Relaxed point defects in Ti3W4C7 (P63/mmc)

Each is one defect in a periodic cell, named by the atoms that it adds and removes. Nearby atoms may have rearranged, and its site needn't be the most stable one. Unless it was free, the lattice is the bulk crystal's, which may come from another functional.

Cu in place of one Ti atom (C126CuTi53W72), relaxed in r2SCAN:
252
Lattice="-8.9892 0 0 4.4946 -7.7849 0 0 0 36.5318" pbc="T T T"
Ti -3.02 -5.231 0
Ti 3.02 -5.231 0
Ti -4.495 -2.595 0.007
Ti -1.475 -2.554 0
Ti 1.475 -2.554 0
Ti -6.04 0 0
Ti -2.949 0 0
Cu 0 0 0
C -4.495 -6.05 1.303
C -1.507 -6.06 1.268
C 1.507 -6.06 1.268
C -5.993 -3.46 1.279
C -2.996 -3.46 1.279
C 0 -3.45 1.268
C -7.487 -0.867 1.303
C -4.495 -0.865 1.279
C -1.502 -0.867 1.303
W -2.997 -6.921 2.581
W 0 -6.919 2.58
W 2.997 -6.921 2.581
W -4.495 -4.312 2.594
W -1.497 -4.325 2.58
W 1.497 -4.325 2.58
W -5.981 -1.737 2.594
W -3.008 -1.737 2.594
W 0 -1.729 2.581
C -4.495 -6.051 3.893
C -1.5 -6.056 3.89
C 1.5 -6.056 3.89
C -5.994 -3.461 3.899
C -2.995 -3.461 3.899
C 0 -3.458 3.89
C -7.488 -0.867 3.893
C -4.495 -0.863 3.899
C -1.502 -0.867 3.893
Ti -2.996 -5.189 5.159
Ti 0 -5.19 5.159
Ti 2.996 -5.189 5.159
Ti -4.495 -2.595 5.163
Ti -1.498 -2.595 5.159
Ti 1.498 -2.595 5.159
Ti -5.992 0 5.159
Ti -2.997 0 5.159
Ti 0 0 5.158
C -2.997 -6.92 6.439
C 0 -6.919 6.439
C 2.997 -6.92 6.439
C -4.495 -4.325 6.44
C -1.498 -4.325 6.439
C 1.498 -4.325 6.439
C -5.993 -1.73 6.44
C -2.996 -1.73 6.44
C 0 -1.729 6.439
W -4.495 -6.055 7.733
W -1.498 -6.055 7.732
W 1.498 -6.055 7.732
W -5.994 -3.46 7.733
W -2.996 -3.46 7.733
W 0 -3.46 7.732
W -7.491 -0.865 7.733
W -4.495 -0.864 7.733
W -1.498 -0.865 7.733
C -2.997 -6.92 9.136
C 0 -6.92 9.136
C 2.997 -6.92 9.136
C -4.495 -4.325 9.137
C -1.498 -4.325 9.136
C 1.498 -4.325 9.136
C -5.993 -1.73 9.137
C -2.996 -1.73 9.137
C 0 -1.73 9.136
W -4.495 -6.055 10.54
W -1.498 -6.055 10.539
W 1.498 -6.055 10.539
W -5.993 -3.46 10.54
W -2.996 -3.46 10.54
W 0 -3.46 10.539
W -7.491 -0.865 10.54
W -4.495 -0.865 10.54
W -1.498 -0.865 10.54
C -2.996 -6.92 11.834
C 0 -6.92 11.834
C 2.996 -6.92 11.834
C -4.495 -4.325 11.834
C -1.498 -4.325 11.834
C 1.498 -4.325 11.834
C -5.993 -1.73 11.834
C -2.997 -1.73 11.834
C 0 -1.73 11.834
Ti -2.996 -5.19 13.103
Ti 0 -5.19 13.103
Ti 2.996 -5.19 13.103
Ti -4.495 -2.595 13.103
Ti -1.498 -2.595 13.103
Ti 1.498 -2.595 13.103
Ti -5.993 0 13.103
Ti -2.996 0 13.103
Ti 0 0 13.103
C -4.495 -6.055 14.38
C -1.498 -6.055 14.38
C 1.498 -6.055 14.38
C -5.993 -3.46 14.38
C -2.996 -3.46 14.38
C 0 -3.46 14.38
C -7.491 -0.865 14.38
C -4.495 -0.865 14.38
C -1.498 -0.865 14.38
W -2.996 -6.92 15.689
W 0 -6.92 15.689
W 2.996 -6.92 15.689
W -4.495 -4.325 15.689
W -1.498 -4.325 15.689
W 1.498 -4.325 15.689
W -5.993 -1.73 15.689
W -2.996 -1.73 15.689
W 0 -1.73 15.689
C -4.495 -6.055 16.996
C -1.498 -6.055 16.996
C 1.498 -6.055 16.996
C -5.993 -3.46 16.996
C -2.996 -3.46 16.996
C 0 -3.46 16.996
C -7.491 -0.865 16.996
C -4.495 -0.865 16.996
C -1.498 -0.865 16.996
Ti -2.996 -5.19 18.266
Ti 0 -5.19 18.266
Ti 2.996 -5.19 18.266
Ti -4.495 -2.595 18.266
Ti -1.498 -2.595 18.266
Ti 1.498 -2.595 18.266
Ti -5.993 0 18.266
Ti -2.996 0 18.266
Ti 0 0 18.266
C -2.996 -6.92 19.535
C 0 -6.92 19.535
C 2.996 -6.92 19.535
C -4.495 -4.325 19.535
C -1.498 -4.325 19.535
C 1.498 -4.325 19.535
C -5.993 -1.73 19.535
C -2.996 -1.73 19.535
C 0 -1.73 19.535
W -4.495 -6.055 20.843
W -1.498 -6.055 20.843
W 1.498 -6.055 20.843
W -5.993 -3.46 20.843
W -2.996 -3.46 20.843
W 0 -3.46 20.843
W -7.491 -0.865 20.843
W -4.495 -0.865 20.843
W -1.498 -0.865 20.843
C -2.996 -6.92 22.152
C 0 -6.92 22.152
C 2.996 -6.92 22.152
C -4.495 -4.325 22.152
C -1.498 -4.325 22.152
C 1.498 -4.325 22.152
C -5.993 -1.73 22.152
C -2.996 -1.73 22.152
C 0 -1.73 22.152
Ti -2.996 -5.19 23.429
Ti 0 -5.19 23.429
Ti 2.996 -5.19 23.429
Ti -4.495 -2.595 23.429
Ti -1.498 -2.595 23.429
Ti 1.498 -2.595 23.429
Ti -5.993 0 23.429
Ti -2.996 0 23.429
Ti 0 0 23.429
C -4.495 -6.055 24.698
C -1.498 -6.055 24.698
C 1.498 -6.055 24.698
C -5.993 -3.46 24.698
C -2.996 -3.46 24.698
C 0 -3.46 24.698
C -7.491 -0.865 24.698
C -4.495 -0.865 24.698
C -1.498 -0.865 24.698
W -2.996 -6.92 25.992
W 0 -6.92 25.992
W 2.996 -6.92 25.992
W -4.495 -4.325 25.992
W -1.498 -4.325 25.992
W 1.498 -4.325 25.992
W -5.993 -1.73 25.992
W -2.996 -1.73 25.992
W 0 -1.73 25.992
C -4.495 -6.055 27.396
C -1.498 -6.055 27.395
C 1.498 -6.055 27.395
C -5.993 -3.46 27.395
C -2.997 -3.46 27.395
C 0 -3.46 27.395
C -7.491 -0.865 27.396
C -4.495 -0.865 27.395
C -1.498 -0.865 27.396
W -2.996 -6.92 28.799
W 0 -6.921 28.799
W 2.996 -6.92 28.799
W -4.495 -4.325 28.8
W -1.499 -4.325 28.799
W 1.499 -4.325 28.799
W -5.993 -1.73 28.8
W -2.996 -1.73 28.8
W 0 -1.73 28.799
C -4.495 -6.056 30.093
C -1.498 -6.055 30.092
C 1.498 -6.055 30.092
C -5.992 -3.46 30.093
C -2.997 -3.46 30.093
C 0 -3.46 30.092
C -7.492 -0.865 30.093
C -4.495 -0.865 30.093
C -1.498 -0.865 30.093
Ti -2.996 -5.189 31.373
Ti 0 -5.19 31.369
Ti 2.996 -5.189 31.373
Ti -4.495 -2.595 31.373
Ti -1.498 -2.595 31.373
Ti 1.498 -2.595 31.373
Ti -5.992 0 31.373
Ti -2.997 0 31.373
Ti 0 0 31.374
C -2.993 -6.918 32.639
C 0 -6.922 32.633
C 2.993 -6.918 32.639
C -4.495 -4.327 32.641
C -1.5 -4.324 32.633
C 1.5 -4.324 32.633
C -5.995 -1.729 32.641
C -2.995 -1.729 32.641
C 0 -1.734 32.639
W -1.487 -6.048 33.937
W 1.487 -6.048 33.937
W 0 -3.473 33.937
W -4.495 -6.056 33.95
W -5.992 -3.46 33.952
W -2.997 -3.46 33.952
W -7.492 -0.864 33.95
W -4.495 -0.866 33.952
W -1.497 -0.864 33.95
C -2.992 -6.918 35.229
C 2.992 -6.918 35.229
C 0 -1.735 35.229
C 0 -6.92 35.253
C -4.495 -4.335 35.264
C -1.498 -4.325 35.253
C 1.498 -4.325 35.253
C -6.002 -1.725 35.264
C -2.988 -1.725 35.264
Ti 0 -5.19 36.525

Cu in place of one W atom (C126CuTi54W71), relaxed in r2SCAN:
252
Lattice="-8.9892 0 0 4.4946 -7.7849 0 0 0 36.5318" pbc="T T T"
Ti -2.996 -5.19 0.005
Ti 0 -5.19 0.004
Ti 2.996 -5.19 0.005
Ti -4.495 -2.596 0.003
Ti -1.498 -2.595 0.004
Ti 1.498 -2.595 0.004
Ti -5.993 0 0.003
Ti -2.996 0 0.003
Ti 0 0 0.005
C -4.495 -6.055 1.281
C -1.5 -6.055 1.279
C 1.5 -6.055 1.279
C -5.992 -3.461 1.279
C -2.998 -3.461 1.279
C 0 -3.46 1.281
C -7.492 -0.863 1.279
C -4.495 -0.865 1.28
C -1.498 -0.863 1.279
W -2.998 -6.919 2.593
W 0 -6.917 2.587
W 2.998 -6.919 2.593
W -4.495 -4.327 2.593
W -1.501 -4.327 2.592
W 1.501 -4.327 2.592
W -5.996 -1.732 2.587
W -2.994 -1.732 2.587
W 0 -1.727 2.592
C -4.495 -6.055 3.911
C -1.502 -6.055 3.896
C 1.502 -6.055 3.896
C -5.991 -3.463 3.896
C -2.998 -3.463 3.896
C 0 -3.46 3.894
C -7.493 -0.862 3.896
C -4.495 -0.865 3.883
C -1.496 -0.862 3.896
Ti -4.495 -2.587 5.144
Ti -5.986 -0.004 5.144
Ti -3.003 -0.004 5.144
Ti -4.495 -7.781 5.198
Ti -5.99 -5.192 5.198
Ti -3 -5.192 5.198
Ti 0 -5.186 5.155
Ti -1.495 -2.597 5.155
Ti 1.495 -2.597 5.155
C -2.956 -6.944 6.444
C 0 -6.914 6.44
C 2.956 -6.944 6.444
C -4.495 -4.278 6.444
C -1.503 -4.328 6.441
C 1.503 -4.328 6.441
C -5.998 -1.733 6.44
C -2.992 -1.733 6.44
C 0 -1.724 6.441
Cu -4.495 -6.055 7.591
W -1.492 -6.068 7.724
W 1.492 -6.068 7.724
W 0 -3.46 7.731
W -5.985 -3.448 7.724
W -3.004 -3.448 7.724
W -7.477 -0.864 7.724
W -4.495 -0.865 7.742
W -1.512 -0.864 7.724
C 0 -6.931 9.142
C -1.503 -4.328 9.116
C 1.503 -4.328 9.116
C -5.983 -1.725 9.142
C -3.006 -1.725 9.142
C 0 -1.724 9.116
C -2.913 -6.968 9.191
C 2.913 -6.968 9.191
C -4.495 -4.228 9.191
W -4.495 -6.055 10.422
W -1.49 -6.061 10.533
W 1.49 -6.061 10.533
W -5.992 -3.45 10.533
W -2.997 -3.45 10.533
W 0 -3.46 10.545
W -7.482 -0.869 10.533
W -4.495 -0.865 10.539
W -1.507 -0.869 10.533
C -3.004 -6.916 11.801
C 0 -6.916 11.833
C 3.004 -6.916 11.801
C -4.495 -4.334 11.801
C -1.495 -4.323 11.83
C 1.495 -4.323 11.83
C -5.996 -1.732 11.833
C -2.993 -1.732 11.833
C 0 -1.733 11.83
Ti -2.996 -5.19 13.083
Ti 0 -5.192 13.097
Ti 2.996 -5.19 13.083
Ti -7.489 -2.594 13.097
Ti -4.495 -2.595 13.098
Ti -1.5 -2.594 13.097
Ti -5.993 0 13.098
Ti -2.996 0 13.098
Ti 0 0 13.083
C -4.495 -6.055 14.364
C -1.501 -6.054 14.37
C 1.501 -6.054 14.37
C -5.992 -3.463 14.37
C -2.998 -3.463 14.37
C 0 -3.46 14.373
C -7.493 -0.862 14.37
C -4.495 -0.865 14.368
C -1.496 -0.862 14.37
W -2.998 -6.919 15.679
W 0 -6.92 15.679
W 2.998 -6.919 15.679
W -4.495 -4.327 15.679
W -1.499 -4.326 15.679
W 1.499 -4.326 15.679
W -5.993 -1.73 15.679
W -2.997 -1.73 15.679
W 0 -1.729 15.679
C -4.495 -6.055 16.989
C -1.499 -6.055 16.988
C 1.499 -6.055 16.988
C -5.992 -3.46 16.988
C -2.997 -3.46 16.988
C 0 -3.46 16.989
C -7.491 -0.865 16.988
C -4.495 -0.865 16.989
C -1.498 -0.865 16.988
Ti -2.997 -5.19 18.262
Ti 0 -5.19 18.262
Ti 2.997 -5.19 18.262
Ti -4.495 -2.595 18.261
Ti -1.498 -2.595 18.262
Ti 1.498 -2.595 18.262
Ti -5.993 0 18.261
Ti -2.997 0 18.261
Ti 0 0 18.262
C -2.996 -6.92 19.532
C 0 -6.92 19.532
C 2.996 -6.92 19.532
C -4.495 -4.325 19.532
C -1.498 -4.325 19.532
C 1.498 -4.325 19.532
C -5.993 -1.73 19.532
C -2.996 -1.73 19.532
C 0 -1.73 19.532
W -4.495 -6.055 20.841
W -1.498 -6.055 20.841
W 1.498 -6.055 20.841
W -5.993 -3.46 20.841
W -2.996 -3.46 20.841
W 0 -3.46 20.841
W -7.491 -0.865 20.841
W -4.495 -0.865 20.841
W -1.498 -0.865 20.841
C -2.996 -6.92 22.151
C 0 -6.92 22.151
C 2.996 -6.92 22.151
C -4.495 -4.325 22.151
C -1.498 -4.325 22.151
C 1.498 -4.325 22.151
C -5.993 -1.73 22.151
C -2.996 -1.73 22.151
C 0 -1.73 22.151
Ti -2.996 -5.19 23.429
Ti 0 -5.19 23.429
Ti 2.996 -5.19 23.429
Ti -4.495 -2.595 23.429
Ti -1.498 -2.595 23.429
Ti 1.498 -2.595 23.429
Ti -5.993 0 23.429
Ti -2.996 0 23.429
Ti 0 0 23.429
C -4.495 -6.055 24.701
C -1.498 -6.055 24.701
C 1.498 -6.055 24.701
C -5.993 -3.46 24.701
C -2.996 -3.46 24.701
C 0 -3.46 24.701
C -7.491 -0.865 24.701
C -4.495 -0.865 24.701
C -1.498 -0.865 24.701
W -2.996 -6.92 25.996
W 0 -6.92 25.996
W 2.996 -6.92 25.996
W -4.495 -4.325 25.996
W -1.498 -4.325 25.996
W 1.498 -4.325 25.996
W -5.993 -1.73 25.996
W -2.996 -1.73 25.996
W 0 -1.73 25.996
C -4.495 -6.055 27.401
C -1.498 -6.055 27.401
C 1.498 -6.055 27.401
C -5.993 -3.46 27.401
C -2.996 -3.46 27.401
C 0 -3.46 27.401
C -7.491 -0.865 27.401
C -4.495 -0.865 27.401
C -1.498 -0.865 27.401
W -2.996 -6.92 28.805
W 0 -6.92 28.805
W 2.996 -6.92 28.805
W -4.495 -4.325 28.805
W -1.498 -4.325 28.805
W 1.498 -4.325 28.805
W -5.993 -1.73 28.805
W -2.996 -1.73 28.805
W 0 -1.73 28.805
C -4.495 -6.055 30.1
C -1.498 -6.055 30.1
C 1.498 -6.055 30.1
C -5.993 -3.46 30.1
C -2.996 -3.46 30.1
C 0 -3.46 30.1
C -7.491 -0.865 30.1
C -4.495 -0.865 30.1
C -1.498 -0.865 30.1
Ti -2.996 -5.19 31.371
Ti 0 -5.19 31.371
Ti 2.996 -5.19 31.371
Ti -4.495 -2.595 31.371
Ti -1.498 -2.595 31.371
Ti 1.498 -2.595 31.371
Ti -5.993 0 31.371
Ti -2.996 0 31.371
Ti 0 0 31.371
C -2.996 -6.92 32.65
C 0 -6.92 32.65
C 2.996 -6.92 32.65
C -4.495 -4.325 32.65
C -1.498 -4.325 32.65
C 1.498 -4.325 32.65
C -5.993 -1.73 32.65
C -2.996 -1.73 32.65
C 0 -1.73 32.65
W -4.495 -6.055 33.961
W -1.498 -6.055 33.961
W 1.498 -6.055 33.961
W -5.993 -3.46 33.961
W -2.996 -3.46 33.961
W 0 -3.46 33.961
W -7.491 -0.865 33.961
W -4.495 -0.865 33.96
W -1.498 -0.865 33.961
C -2.996 -6.92 35.269
C 0 -6.92 35.269
C 2.996 -6.92 35.269
C -4.495 -4.325 35.269
C -1.498 -4.325 35.269
C 1.498 -4.325 35.269
C -5.993 -1.73 35.269
C -2.996 -1.73 35.269
C 0 -1.73 35.269

Cu in place of one C atom (C125CuTi54W72), relaxed in r2SCAN:
252
Lattice="-8.9892 0 0 4.4946 -7.7849 0 0 0 36.5318" pbc="T T T"
Ti -1.508 -7.779 0.012
Ti 1.508 -7.779 0.012
Ti 0 -5.207 0.028
Ti -7.476 -2.586 0.028
Ti -4.495 -2.607 0.012
Ti -1.513 -2.586 0.028
Cu -4.495 -6.055 1.173
C -1.498 -6.059 1.271
C 1.498 -6.059 1.271
C -5.99 -3.458 1.271
C -3 -3.458 1.271
C 0 -3.46 1.296
C -7.488 -0.863 1.271
C -4.495 -0.865 1.278
C -1.501 -0.863 1.271
W 0 -6.914 2.591
W -1.516 -4.335 2.584
W 1.516 -4.335 2.584
W -5.998 -1.733 2.591
W -2.991 -1.733 2.591
W 0 -1.71 2.584
W -2.899 -6.976 2.663
W 2.899 -6.976 2.663
W -4.495 -4.212 2.663
C -4.495 -6.055 3.841
C -1.477 -6.053 3.931
C 1.477 -6.053 3.931
C 0 -3.46 3.879
C -6.005 -3.442 3.931
C -2.985 -3.442 3.931
C -7.482 -0.884 3.931
C -4.495 -0.865 3.91
C -1.507 -0.884 3.931
Ti -4.495 -7.778 5.176
Ti -5.987 -5.193 5.176
Ti -3.002 -5.193 5.176
Ti 0 -5.192 5.192
Ti -7.489 -2.594 5.192
Ti -4.495 -2.593 5.2
Ti -1.5 -2.594 5.192
Ti -5.991 -0.001 5.2
Ti -2.998 -0.001 5.2
C -2.999 -6.919 6.455
C 0 -6.921 6.461
C 2.999 -6.919 6.455
C -4.495 -4.328 6.455
C -1.504 -4.328 6.456
C 1.504 -4.328 6.456
C -5.992 -1.729 6.461
C -2.997 -1.729 6.461
C 0 -1.723 6.456
W -4.495 -6.055 7.748
W -1.499 -6.054 7.749
W 1.499 -6.054 7.749
W -5.993 -3.46 7.749
W -2.996 -3.46 7.749
W 0 -3.46 7.746
W -7.492 -0.865 7.749
W -1.498 -0.865 7.749
W -4.495 -0.865 7.752
C -2.997 -6.92 9.15
C 0 -6.919 9.152
C 2.997 -6.92 9.15
C -4.495 -4.326 9.15
C -1.497 -4.324 9.151
C 1.497 -4.324 9.151
C -5.994 -1.731 9.152
C -2.995 -1.731 9.152
C 0 -1.731 9.151
W -4.495 -6.055 10.553
W -1.498 -6.055 10.553
W 1.498 -6.055 10.553
W -5.993 -3.46 10.553
W -2.996 -3.46 10.553
W 0 -3.46 10.553
W -7.491 -0.865 10.553
W -4.495 -0.865 10.555
W -1.498 -0.865 10.553
C -2.996 -6.92 11.846
C 0 -6.92 11.846
C 2.996 -6.92 11.846
C -4.495 -4.325 11.846
C -1.498 -4.325 11.846
C 1.498 -4.325 11.846
C -5.993 -1.73 11.846
C -2.997 -1.73 11.846
C 0 -1.73 11.846
Ti -2.997 -5.19 13.115
Ti 0 -5.19 13.115
Ti 2.997 -5.19 13.115
Ti -4.495 -2.595 13.116
Ti -1.498 -2.595 13.115
Ti 1.498 -2.595 13.115
Ti -5.993 0 13.116
Ti -2.996 0 13.116
Ti 0 0 13.115
C -4.495 -6.055 14.387
C -1.498 -6.055 14.387
C 1.498 -6.055 14.387
C -5.993 -3.46 14.387
C -2.996 -3.46 14.387
C 0 -3.46 14.387
C -7.491 -0.865 14.387
C -4.495 -0.865 14.387
C -1.498 -0.865 14.387
W -2.996 -6.92 15.695
W 0 -6.92 15.695
W 2.996 -6.92 15.695
W -4.495 -4.325 15.695
W -1.498 -4.325 15.695
W 1.498 -4.325 15.695
W -5.993 -1.73 15.695
W -2.996 -1.73 15.695
W 0 -1.73 15.695
C -4.495 -6.055 17.001
C -1.498 -6.055 17.001
C 1.498 -6.055 17.001
C -5.993 -3.46 17.001
C -2.996 -3.46 17.001
C 0 -3.46 17.001
C -7.491 -0.865 17.001
C -4.495 -0.865 17.001
C -1.498 -0.865 17.001
Ti -2.996 -5.19 18.268
Ti 0 -5.19 18.269
Ti 2.996 -5.19 18.268
Ti -4.495 -2.595 18.269
Ti -1.498 -2.595 18.269
Ti 1.498 -2.595 18.269
Ti -5.993 0 18.269
Ti -2.996 0 18.269
Ti 0 0 18.268
C -2.996 -6.92 19.536
C 0 -6.92 19.536
C 2.996 -6.92 19.536
C -4.495 -4.325 19.536
C -1.498 -4.325 19.536
C 1.498 -4.325 19.536
C -5.993 -1.73 19.536
C -2.996 -1.73 19.536
C 0 -1.73 19.536
W -4.495 -6.055 20.843
W -1.498 -6.055 20.843
W 1.498 -6.055 20.843
W -5.993 -3.46 20.843
W -2.996 -3.46 20.843
W 0 -3.46 20.843
W -7.491 -0.865 20.843
W -4.495 -0.865 20.843
W -1.498 -0.865 20.843
C -2.996 -6.92 22.15
C 0 -6.92 22.15
C 2.996 -6.92 22.15
C -4.495 -4.325 22.15
C -1.498 -4.325 22.15
C 1.498 -4.325 22.15
C -5.993 -1.73 22.15
C -2.996 -1.73 22.15
C 0 -1.73 22.15
Ti -2.996 -5.19 23.422
Ti 0 -5.19 23.422
Ti 2.996 -5.19 23.422
Ti -4.495 -2.595 23.422
Ti -1.498 -2.595 23.422
Ti 1.498 -2.595 23.422
Ti -5.993 0 23.422
Ti -2.996 0 23.422
Ti 0 0 23.422
C -4.495 -6.055 24.691
C -1.498 -6.055 24.692
C 1.498 -6.055 24.692
C -5.993 -3.46 24.692
C -2.996 -3.46 24.692
C 0 -3.46 24.692
C -7.491 -0.865 24.692
C -4.495 -0.865 24.692
C -1.498 -0.865 24.692
W -2.996 -6.92 25.984
W 0 -6.92 25.984
W 2.996 -6.92 25.984
W -4.495 -4.325 25.984
W -1.498 -4.325 25.984
W 1.498 -4.325 25.984
W -5.993 -1.73 25.984
W -2.996 -1.73 25.984
W 0 -1.73 25.984
C -4.495 -6.055 27.386
C -1.498 -6.055 27.387
C 1.498 -6.055 27.387
C -5.993 -3.46 27.387
C -2.996 -3.46 27.387
C 0 -3.46 27.387
C -7.491 -0.865 27.387
C -4.495 -0.865 27.387
C -1.498 -0.865 27.387
W -2.997 -6.92 28.788
W 0 -6.92 28.789
W 2.997 -6.92 28.788
W -4.495 -4.325 28.788
W -1.498 -4.325 28.789
W 1.498 -4.325 28.789
W -5.993 -1.73 28.789
W -2.997 -1.73 28.789
W 0 -1.73 28.789
C -4.495 -6.055 30.08
C -1.499 -6.055 30.081
C 1.499 -6.055 30.081
C -5.992 -3.46 30.081
C -2.997 -3.46 30.081
C 0 -3.46 30.081
C -7.491 -0.864 30.081
C -4.495 -0.865 30.081
C -1.498 -0.864 30.081
Ti -2.997 -5.19 31.341
Ti 0 -5.19 31.344
Ti 2.997 -5.19 31.341
Ti -4.495 -2.594 31.343
Ti -1.498 -2.595 31.344
Ti 1.498 -2.595 31.344
Ti -5.992 0 31.343
Ti -2.997 0 31.343
Ti 0 0 31.341
C -2.995 -6.921 32.624
C 0 -6.927 32.626
C 2.995 -6.921 32.624
C -4.495 -4.323 32.624
C -1.501 -4.326 32.617
C 1.501 -4.326 32.617
C -5.987 -1.727 32.626
C -3.002 -1.727 32.626
C 0 -1.727 32.617
W -4.495 -6.055 33.934
W -1.493 -6.058 33.929
W 1.493 -6.058 33.929
W -5.993 -3.453 33.929
W -2.996 -3.453 33.929
W 0 -3.46 33.929
W -7.485 -0.868 33.929
W -4.495 -0.865 33.948
W -1.504 -0.868 33.929
C -2.986 -6.926 35.235
C 2.986 -6.926 35.235
C -4.495 -4.313 35.235
C -1.469 -4.308 35.222
C 1.469 -4.308 35.222
C 0 -1.764 35.222
C 0 -6.926 35.256
C -5.987 -1.727 35.256
C -3.002 -1.727 35.256
Ti -2.873 -5.119 36.372
Ti 2.873 -5.119 36.372
Ti 0 -0.143 36.372
